Relaxed structures from a DFT study of randomly placed Si atoms on Mo sites in Mo (Im-3m); 3.0 per 100 lattice sites

They can include metastable forms, forms that only their symmetry keeps from distorting, and reference structures, such as a clean host or a free molecule. Many lattices were held, and may come from another functional. Learned potentials proposed many of the starting structures, and made any amorphous part.

A periodic cell (194 Mo and 6 Si atoms), relaxed in PBEsol with the lattice free:
200
Lattice="-3.1132 -6.2263 -12.459 3.1132 -12.4566 6.2316 -14.0296 -1.5596 4.6789" pbc="T T T"
Mo -4.684 -7.794 -10.897
Mo -6.25 -9.345 -9.339
Mo -3.12 -9.343 -9.343
Mo -6.235 -6.225 -9.334
Mo -3.107 -6.227 -9.348
Mo -1.565 -14.012 -7.785
Mo -7.796 -10.893 -7.752
Mo -4.679 -10.903 -7.789
Mo -1.551 -10.896 -7.805
Mo -14.028 -7.794 -7.777
Mo -10.912 -7.792 -7.814
Mo -7.8 -7.782 -7.787
Mo -4.684 -7.791 -7.786
Mo -1.56 -7.78 -7.781
Mo -4.681 -4.67 -7.781
Mo -12.474 -9.328 -6.258
Mo -6.236 -15.57 -6.225
Mo -3.12 -15.571 -6.228
Mo -12.469 -12.457 -6.213
Mo -9.361 -12.462 -6.231
Mo -6.234 -12.465 -6.223
Mo -3.112 -12.457 -6.22
Mo -15.59 -9.342 -6.211
Mo -9.368 -9.335 -6.235
Mo -6.24 -9.341 -6.233
Mo -3.123 -9.349 -6.226
Mo -12.471 -6.198 -6.229
Mo -9.359 -6.235 -6.232
Mo -6.249 -6.23 -6.222
Mo -3.123 -6.235 -6.229
Mo -7.788 -17.141 -4.683
Mo -4.671 -17.123 -4.667
Mo -1.551 -17.134 -4.671
Mo -14.026 -14.014 -4.664
Mo -10.91 -14.022 -4.671
Mo -7.793 -14.002 -4.661
Mo -4.676 -14.014 -4.672
Mo -1.548 -14.01 -4.665
Mo -14.014 -10.898 -4.67
Mo -10.876 -10.904 -4.662
Si -7.801 -10.902 -4.672
Mo -4.712 -10.894 -4.657
Mo -1.572 -10.893 -4.674
Mo -14.021 -7.787 -4.672
Mo -10.908 -7.782 -4.677
Mo -7.789 -7.815 -4.663
Mo -4.668 -7.778 -4.672
Mo -1.556 -7.781 -4.664
Mo -7.791 -4.669 -4.668
Mo -4.675 -4.668 -4.661
Mo -1.553 -4.667 -4.679
Mo -9.35 -18.715 -3.123
Mo -6.234 -18.668 -3.117
Mo -12.475 -15.576 -3.114
Mo -9.358 -15.585 -3.077
Mo -6.242 -15.567 -3.11
Mo -3.126 -15.562 -3.106
Mo 0.001 -15.566 -3.114
Mo -12.466 -12.462 -3.105
Mo -9.356 -12.464 -3.109
Mo -6.234 -12.465 -3.102
Mo -3.122 -12.455 -3.106
Mo -0.005 -12.451 -3.114
Mo -12.469 -9.352 -3.13
Mo -9.358 -9.331 -3.106
Mo -6.231 -9.342 -3.108
Mo -3.113 -9.344 -3.11
Mo -15.585 -6.227 -3.118
Mo -12.468 -6.235 -3.093
Mo -9.359 -6.221 -3.119
Mo -6.245 -6.224 -3.102
Mo -3.122 -6.234 -3.111
Mo -6.235 -3.118 -3.11
Mo -3.118 -3.114 -3.108
Mo -14.021 -17.133 -1.553
Mo -10.91 -17.133 -1.558
Mo -7.788 -17.136 -1.558
Mo -4.685 -17.129 -1.556
Mo -10.905 -14.011 -1.559
Mo -7.787 -14.015 -1.552
Mo -4.68 -14.021 -1.557
Mo -1.568 -14.012 -1.551
Mo -14.025 -10.906 -1.555
Mo -7.793 -10.905 -1.593
Mo -1.55 -10.904 -1.56
Mo -14.023 -7.79 -1.563
Mo -10.9 -7.782 -1.554
Mo -4.677 -7.784 -1.562
Mo -1.569 -7.795 -1.552
Mo -14.015 -4.673 -1.55
Mo -10.901 -4.665 -1.552
Mo -1.531 -4.676 -1.553
Mo -1.548 -1.553 -1.557
Mo -14.021 -14.015 -1.549
Mo -10.908 -10.897 -1.548
Mo -4.674 -10.904 -1.514
Mo -7.791 -7.787 -1.54
Mo -7.794 -4.674 -1.549
Mo -4.672 -4.666 -1.548
Mo -12.468 -18.697 0.005
Mo -12.436 -15.578 0.013
Si -9.347 -15.571 0.001
Mo -6.275 -15.577 0.004
Mo -3.13 -15.573 0.013
Mo 0.007 -15.569 0.006
Mo -12.474 -12.454 0.007
Mo -9.355 -12.489 0.008
Mo -6.244 -12.461 0.004
Mo -3.12 -12.461 0.001
Mo 0.002 -12.451 -0.004
Mo -9.356 -9.355 0.001
Mo -12.468 -9.341 -0.001
Mo -6.251 -9.329 0.001
Mo -3.12 -9.334 0
Mo -0.002 -9.335 0
Mo -12.466 -6.224 0.045
Mo -9.353 -6.235 -0.005
Mo -6.239 -6.225 0.009
Mo -3.125 -6.223 0.011
Mo -0.005 -6.23 0.008
Mo -9.352 -3.114 0.03
Mo -6.23 -3.108 -0.009
Mo -3.118 -3.115 0.008
Mo -0.008 -3.111 0.004
Si -7.756 -1.516 1.527
Mo -10.909 -17.139 1.564
Mo -7.785 -17.134 1.574
Mo -10.914 -14.009 1.564
Mo -7.788 -14.01 1.571
Mo -4.676 -13.977 1.572
Mo -1.553 -14.019 1.56
Mo 1.561 -14.013 1.565
Mo -14.024 -10.902 1.563
Mo -10.892 -10.897 1.562
Mo -7.76 -10.894 1.551
Si -4.688 -10.9 1.564
Mo -1.595 -10.897 1.563
Mo 1.554 -10.905 1.556
Mo -14.029 -7.789 1.56
Mo -10.901 -7.79 1.557
Mo -7.795 -7.77 1.569
Mo -4.678 -7.818 1.557
Mo -1.559 -7.775 1.56
Mo -14.029 -4.669 1.557
Mo -10.914 -4.676 1.557
Mo -4.681 -4.689 1.579
Mo -1.566 -4.671 1.561
Mo -7.801 -4.641 1.568
Mo -4.701 -1.562 1.551
Mo -12.477 -15.565 3.136
Mo -9.352 -15.569 3.091
Mo -6.238 -15.568 3.135
Mo -9.348 -12.452 3.128
Mo -6.244 -12.458 3.122
Mo -3.121 -12.466 3.122
Mo -0.001 -12.463 3.115
Mo -12.466 -12.44 3.119
Mo -12.477 -9.313 3.117
Mo -9.36 -9.329 3.112
Mo -6.252 -9.335 3.126
Mo -3.117 -9.339 3.127
Mo 0.006 -9.345 3.113
Si -12.464 -6.226 3.123
Mo -9.389 -6.198 3.12
Mo -6.261 -6.223 3.12
Mo -3.131 -6.228 3.122
Mo -0.01 -6.232 3.122
Mo -12.437 -3.151 3.125
Mo -6.273 -3.106 3.107
Si -9.389 -3.156 3.154
Mo -4.673 -10.887 4.64
Mo -10.903 -14.014 4.677
Mo -7.785 -14.012 4.678
Mo -4.671 -14.008 4.707
Mo -1.555 -14.009 4.665
Mo -10.909 -10.903 4.674
Mo -7.79 -10.897 4.684
Mo -1.558 -10.895 4.683
Mo 1.561 -10.902 4.674
Mo -10.9 -7.793 4.682
Mo -7.789 -7.791 4.683
Mo -4.682 -7.774 4.677
Mo -1.567 -7.787 4.672
Mo -10.919 -4.679 4.697
Mo -7.803 -4.685 4.687
Mo -14.025 -1.562 4.676
Mo -9.36 -15.57 6.223
Mo -9.352 -12.457 6.242
Mo -6.231 -12.451 6.222
Mo 0.001 -12.459 6.23
Mo -3.11 -12.443 6.225
Mo -12.472 -9.345 6.237
Mo -9.352 -9.346 6.23
Mo -6.242 -9.34 6.246
Mo -12.476 -6.228 6.201
Mo -10.899 -14.019 7.787
Mo -7.761 -14.019 7.798
Mo -10.896 -10.905 7.792
Mo -7.784 -10.907 7.798
Mo -9.354 -12.473 9.355

A periodic cell (194 Mo and 6 Si atoms), relaxed in PBEsol with the lattice free:
200
Lattice="0.0118 -6.2322 -12.4651 -12.4603 -6.2232 3.1236 -6.2326 12.4619 -6.2254" pbc="T T T"
Mo -6.223 6.226 -18.653
Mo -7.778 4.664 -17.137
Mo -12.444 0.004 -15.566
Mo -9.334 0.002 -15.564
Mo -6.226 0.015 -15.579
Mo -12.454 3.116 -15.571
Mo -9.337 3.109 -15.569
Mo -6.219 3.143 -15.576
Si -6.221 6.226 -15.57
Mo -17.115 -1.562 -14.012
Mo -14.001 -1.553 -14.006
Mo -10.88 -1.551 -14.009
Mo -7.746 -1.552 -14.014
Si -4.673 -1.556 -14.025
Mo -4.655 1.53 -14.017
Mo -17.126 1.571 -14.018
Mo -14.014 1.57 -14.008
Mo -10.895 1.557 -14.004
Mo -7.777 1.56 -13.994
Mo -10.9 4.674 -14.005
Mo -7.785 4.665 -14.007
Mo -4.656 4.653 -14.005
Mo -15.559 -6.219 -12.452
Mo -15.563 -3.113 -12.453
Mo -12.455 -3.118 -12.46
Mo -6.223 -3.122 -12.458
Mo -3.098 -3.125 -12.464
Mo -15.599 0.001 -12.453
Mo -9.335 0.01 -12.457
Mo -6.227 -0.001 -12.463
Mo -3.107 0.005 -12.457
Mo -15.565 3.122 -12.45
Mo -6.224 3.106 -12.458
Mo -9.342 6.233 -12.452
Mo -6.217 6.221 -12.48
Mo -9.339 -3.11 -12.448
Mo -12.459 -0.005 -12.449
Mo -12.449 3.119 -12.449
Mo -9.333 3.119 -12.446
Mo -14.045 -7.78 -10.896
Mo -10.909 -7.782 -10.905
Mo -7.773 -7.781 -10.908
Mo -4.658 -7.785 -10.902
Mo -14.005 -4.663 -10.913
Mo -10.894 -4.671 -10.909
Mo -7.775 -4.672 -10.914
Mo -4.665 -4.669 -10.902
Mo -1.556 -4.669 -10.91
Mo -14.008 -1.554 -10.897
Mo -7.78 -1.557 -10.909
Mo -4.662 -1.555 -10.942
Mo -1.548 -1.559 -10.901
Mo -10.902 -1.548 -10.906
Mo -17.122 1.568 -10.89
Mo -14.008 1.558 -10.876
Mo -10.892 1.556 -10.887
Mo -7.778 1.551 -10.875
Mo -4.664 1.563 -10.905
Mo -14.007 4.679 -10.891
Mo -10.887 4.665 -10.887
Mo -7.774 4.663 -10.896
Mo -4.666 4.668 -10.891
Mo -7.78 7.781 -10.893
Mo -6.205 -6.227 -9.352
Mo -6.256 -3.113 -9.35
Mo -6.208 -0.012 -9.357
Mo -6.217 3.109 -9.354
Mo -12.446 -9.336 -9.344
Mo -9.335 -9.332 -9.338
Mo -12.457 -6.224 -9.347
Mo -9.34 -6.197 -9.343
Mo -3.07 -6.23 -9.348
Mo -15.556 -3.105 -9.338
Mo -12.422 -3.101 -9.34
Si -9.336 -3.104 -9.349
Mo -3.127 -3.112 -9.349
Mo -15.555 0.007 -9.338
Mo -12.447 0.014 -9.334
Mo -9.325 -0.039 -9.347
Mo -3.104 -0.001 -9.349
Mo -18.682 3.121 -9.33
Mo -15.57 3.116 -9.337
Mo -12.461 3.121 -9.333
Mo -9.343 3.102 -9.311
Mo -3.109 3.114 -9.349
Mo -12.448 6.23 -9.336
Mo -9.335 6.231 -9.337
Mo -6.227 6.224 -9.347
Mo -6.224 9.338 -9.34
Mo -10.895 -7.777 -7.786
Mo -7.783 -7.778 -7.787
Mo -14.013 -4.672 -7.778
Mo -10.904 -4.666 -7.779
Mo -7.775 -4.657 -7.789
Mo -4.666 -4.673 -7.79
Mo -1.557 -4.67 -7.786
Mo -14.013 -1.558 -7.785
Mo -4.669 -1.564 -7.805
Mo -1.557 -1.556 -7.787
Mo -10.9 -1.543 -7.779
Mo -7.783 -1.525 -7.784
Si -7.741 1.516 -7.827
Mo -17.126 1.561 -7.778
Mo -10.862 1.568 -7.771
Mo -4.698 1.555 -7.787
Mo -17.127 4.678 -7.776
Mo -14.013 4.681 -7.775
Mo -10.905 4.678 -7.772
Mo -7.788 4.652 -7.775
Mo -4.673 4.668 -7.769
Mo -10.9 7.783 -7.783
Mo -7.768 7.779 -7.777
Mo -13.998 1.559 -7.743
Mo -9.339 -3.099 -6.268
Mo -12.454 -9.368 -6.227
Mo -12.458 -6.23 -6.236
Mo -9.343 -6.225 -6.226
Mo -6.226 -6.221 -6.231
Mo -12.453 -3.105 -6.219
Mo -6.217 -3.11 -6.234
Mo -3.107 -3.112 -6.233
Mo -15.578 -0.003 -6.229
Mo -12.451 0.003 -6.229
Mo -9.339 0.035 -6.238
Mo -6.222 -0.002 -6.233
Mo -3.117 0.001 -6.232
Mo -15.565 3.124 -6.225
Mo -12.426 3.119 -6.222
Mo -6.255 3.115 -6.237
Mo -3.129 3.117 -6.229
Si -9.385 3.157 -6.18
Mo -15.573 6.234 -6.218
Mo -12.463 6.237 -6.221
Mo -9.343 6.207 -6.218
Mo -6.234 6.226 -6.224
Mo -9.341 9.335 -6.225
Mo -6.231 9.334 -6.226
Mo -10.896 -7.777 -4.667
Mo -14.031 -4.652 -4.663
Mo -10.905 -4.658 -4.668
Mo -7.788 -4.659 -4.675
Mo -4.665 -4.673 -4.675
Mo -1.556 -1.559 -4.67
Mo -14.012 -1.515 -4.668
Mo -10.898 -1.548 -4.675
Mo -7.791 -1.546 -4.676
Mo -4.679 -1.546 -4.677
Mo -17.099 1.562 -4.66
Si -14.014 1.56 -4.661
Mo -10.936 1.573 -4.66
Mo -7.806 1.568 -4.694
Mo -4.677 1.57 -4.673
Mo -1.565 1.559 -4.672
Mo -14.018 4.649 -4.656
Mo -17.133 4.681 -4.66
Mo -7.795 4.681 -4.658
Mo -14.024 7.783 -4.66
Mo -10.902 7.795 -4.659
Mo -7.785 7.787 -4.659
Mo -4.675 7.783 -4.668
Mo -10.912 4.689 -4.648
Mo -4.681 4.675 -4.64
Mo -12.458 -6.222 -3.121
Mo -9.334 -6.232 -3.109
Mo -12.469 -3.106 -3.106
Mo -9.349 -3.106 -3.128
Mo -6.226 -3.11 -3.118
Mo -3.104 -3.117 -3.114
Mo -15.588 0.002 -3.1
Mo -12.45 0.004 -3.104
Mo -9.343 0.009 -3.118
Mo -6.24 0.005 -3.117
Mo -3.122 0.001 -3.118
Mo -15.583 3.125 -3.093
Mo -12.461 3.127 -3.101
Mo -9.35 3.124 -3.123
Mo -6.246 3.111 -3.118
Mo -3.116 3.112 -3.122
Mo -15.571 6.237 -3.107
Mo -10.908 -4.665 -1.552
Mo -7.785 -4.664 -1.554
Mo -14.03 -1.554 -1.551
Mo -1.552 -1.561 -1.554
Mo -10.908 -1.545 -1.564
Mo -7.789 -1.546 -1.563
Mo -4.665 -1.549 -1.555
Mo -14.019 1.565 -1.579
Mo -10.905 1.565 -1.552
Mo -7.792 1.563 -1.568
Mo -4.679 1.593 -1.555
Mo -1.558 1.556 -1.557
Mo -12.459 -6.224 0.018
Mo -12.463 -3.103 0.007
Mo -9.346 -3.112 0.011
Mo -6.225 -3.109 0.003
Mo -12.456 0.01 0.006
Mo -9.347 0.006 -0.003
Mo -6.236 0.004 -0.003
Mo -3.126 -0.003 -0.001
Mo -10.904 -4.663 1.564

A periodic cell (194 Mo and 6 Si atoms), relaxed in PBEsol with the lattice free:
200
Lattice="0.001 12.4598 6.2305 0.002 6.2311 -12.4632 -15.5792 -0.002 0.0015" pbc="T T T"
Mo -14.024 7.785 -10.919
Mo -10.901 7.781 -10.914
Mo -7.782 7.777 -10.919
Mo -4.67 7.79 -10.911
Mo -1.558 7.804 -10.91
Mo -3.115 9.33 -9.36
Mo -12.457 6.227 -9.342
Mo -9.342 6.226 -9.349
Mo -6.231 6.211 -9.345
Mo -3.119 6.192 -9.347
Mo 0.002 6.236 -9.347
Mo -12.461 9.345 -9.342
Mo -9.341 9.346 -9.341
Mo -6.226 9.34 -9.342
Mo 0 9.348 -9.345
Mo -15.575 12.461 -9.343
Mo -6.229 12.464 -9.332
Mo -3.119 12.459 -9.34
Mo -14.022 4.661 -7.781
Mo -10.907 4.669 -7.798
Mo -7.781 4.673 -7.789
Mo -4.675 4.671 -7.783
Mo -1.553 4.671 -7.785
Mo -14.019 7.782 -7.793
Mo -10.903 7.777 -7.795
Mo -7.786 7.782 -7.792
Mo -4.671 7.787 -7.79
Mo -1.559 7.783 -7.789
Mo -14.021 10.908 -7.796
Mo -10.904 10.9 -7.783
Mo -7.786 10.906 -7.793
Mo -4.669 10.904 -7.793
Mo -1.562 10.903 -7.786
Mo -14.016 14.022 -7.783
Mo -10.9 14.014 -7.778
Mo -7.786 14.022 -7.784
Mo -4.675 14.021 -7.786
Mo -1.554 14.024 -7.824
Mo -12.469 6.22 -6.226
Mo -9.334 6.19 -6.23
Mo -6.221 6.218 -6.232
Mo -3.117 6.231 -6.23
Mo -0.008 6.222 -6.233
Mo -12.457 9.343 -6.221
Mo -9.341 9.329 -6.221
Mo -6.226 9.332 -6.225
Mo -3.118 9.349 -6.23
Mo -0.007 9.342 -6.226
Mo -12.463 12.465 -6.23
Mo -9.343 12.459 -6.229
Mo -6.225 12.462 -6.191
Mo -3.115 12.461 -6.231
Mo -0.007 12.463 -6.226
Mo -12.46 15.574 -6.232
Mo -9.338 15.572 -6.217
Mo -6.225 15.583 -6.243
Mo -3.116 15.575 -6.2
Mo -0.001 15.58 -6.239
Mo -14.024 4.67 -4.67
Mo -10.908 4.659 -4.669
Mo -7.777 4.675 -4.674
Mo -4.677 4.676 -4.675
Mo -1.552 4.68 -4.675
Mo -14.02 7.782 -4.665
Mo -10.9 7.787 -4.675
Mo -7.786 7.786 -4.668
Mo -4.673 7.784 -4.673
Mo -1.562 7.794 -4.656
Mo -14.026 10.902 -4.672
Mo -7.791 10.899 -4.675
Mo -4.665 10.898 -4.677
Mo -1.561 10.904 -4.673
Mo -14.015 14.011 -4.668
Mo -10.9 14.015 -4.665
Mo -7.789 14.019 -4.673
Mo -4.672 14.018 -4.686
Mo -1.555 14.013 -4.692
Mo -14.019 17.125 -4.672
Mo -10.898 17.123 -4.687
Mo -7.786 17.124 -4.671
Mo -4.677 17.134 -4.677
Mo -1.552 17.141 -4.682
Mo -10.9 10.903 -4.65
Mo -9.328 3.108 -3.154
Mo -12.477 3.107 -3.117
Mo -6.195 3.109 -3.121
Si -3.114 3.115 -3.126
Mo -0.036 3.109 -3.115
Mo -12.463 6.22 -3.113
Mo -9.344 6.229 -3.11
Mo -6.229 6.24 -3.121
Mo -3.118 6.189 -3.116
Mo 0.001 6.225 -3.124
Mo -12.463 9.343 -3.108
Mo -9.347 9.342 -3.111
Mo -3.114 9.342 -3.114
Mo 0.001 9.343 -3.112
Mo -6.235 9.379 -3.105
Mo -12.442 12.463 -3.114
Mo -9.302 12.457 -3.116
Si -6.237 12.474 -3.1
Mo -3.153 12.498 -3.111
Mo -0.011 12.458 -3.104
Mo -6.187 15.538 -3.119
Mo -12.475 15.574 -3.119
Mo -9.327 15.573 -3.078
Si -3.114 15.572 -3.11
Mo -0.039 15.576 -3.12
Mo -14.019 1.556 -1.57
Mo -10.904 1.563 -1.566
Mo -7.791 1.559 -1.57
Mo -4.68 1.553 -1.564
Mo -1.551 1.553 -1.558
Mo -14.02 4.674 -1.558
Mo -10.905 4.675 -1.559
Mo -7.787 4.674 -1.561
Mo -4.679 4.683 -1.557
Mo -1.555 4.681 -1.555
Mo -14.019 7.79 -1.55
Mo -10.902 7.788 -1.558
Mo -7.786 7.788 -1.555
Mo -4.674 7.796 -1.557
Mo -14.027 10.906 -1.557
Mo -7.791 10.894 -1.553
Mo -4.665 10.904 -1.552
Mo -1.56 10.91 -1.56
Mo -14.023 14.01 -1.554
Mo -10.908 14.015 -1.56
Mo -7.783 14.021 -1.557
Mo -1.553 14.011 -1.554
Mo -1.558 7.798 -1.519
Mo -10.907 10.903 -1.516
Mo -4.668 14.014 -1.546
Mo -12.466 0 0.003
Mo -6.229 0.002 -0.005
Mo -12.466 3.116 0
Mo -9.344 3.114 -0.017
Mo -6.226 3.117 0.002
Mo -3.115 3.115 -0.035
Mo -0.001 3.112 0.006
Mo -15.576 6.229 -0.003
Mo -12.463 6.227 -0.003
Mo -9.341 6.234 0
Mo -6.227 6.237 -0.004
Mo -3.122 6.232 -0.004
Mo -12.466 9.341 -0.003
Mo -9.338 9.353 -0.004
Mo -6.227 9.353 0.003
Mo -3.124 9.355 -0.003
Mo -0.001 9.356 -0.006
Mo -12.475 12.459 -0.004
Mo -9.335 12.494 -0.003
Mo -6.223 12.462 -0.038
Mo -3.117 12.457 0
Mo -0.008 12.462 0.004
Mo -15.565 15.566 -0.001
Mo -12.428 15.566 -0.004
Si -9.337 15.557 -0.007
Mo -6.267 15.569 -0.004
Mo -3.132 15.571 -0.001
Mo -4.679 14.014 1.549
Mo -1.554 14.001 1.549
Mo -14.024 4.671 1.551
Mo -10.905 4.686 1.556
Mo -7.784 4.671 1.55
Mo -4.674 4.672 1.556
Mo -1.56 4.706 1.559
Mo -14.06 7.789 1.565
Mo -10.92 7.828 1.563
Mo -7.772 7.79 1.561
Mo -4.637 7.794 1.559
Si -1.565 7.794 1.559
Mo -13.983 10.91 1.559
Si -10.898 10.909 1.553
Mo -7.822 10.911 1.56
Mo -4.693 10.913 1.555
Mo -1.548 10.875 1.553
Mo -14.021 14.021 1.55
Mo -10.903 13.98 1.557
Mo -7.782 14.02 1.554
Mo -12.461 6.23 3.114
Mo -9.343 6.232 3.118
Mo -15.576 9.349 3.118
Mo -12.469 9.337 3.118
Mo -9.338 9.339 3.118
Mo -6.23 9.349 3.114
Mo -3.123 9.371 3.134
Mo -12.469 12.457 3.118
Mo -9.341 12.461 3.116
Mo -6.23 12.456 3.094
Mo -3.121 12.498 3.108
Mo -0.001 12.457 3.112
Mo -10.906 10.903 4.632
Mo -14.03 10.9 4.675
Mo -7.779 10.905 4.677
Mo -4.669 10.898 4.672
Mo -1.558 10.908 4.672
Mo -9.335 12.455 6.229
Mo -3.116 12.455 6.226
Mo -0.004 12.459 6.227
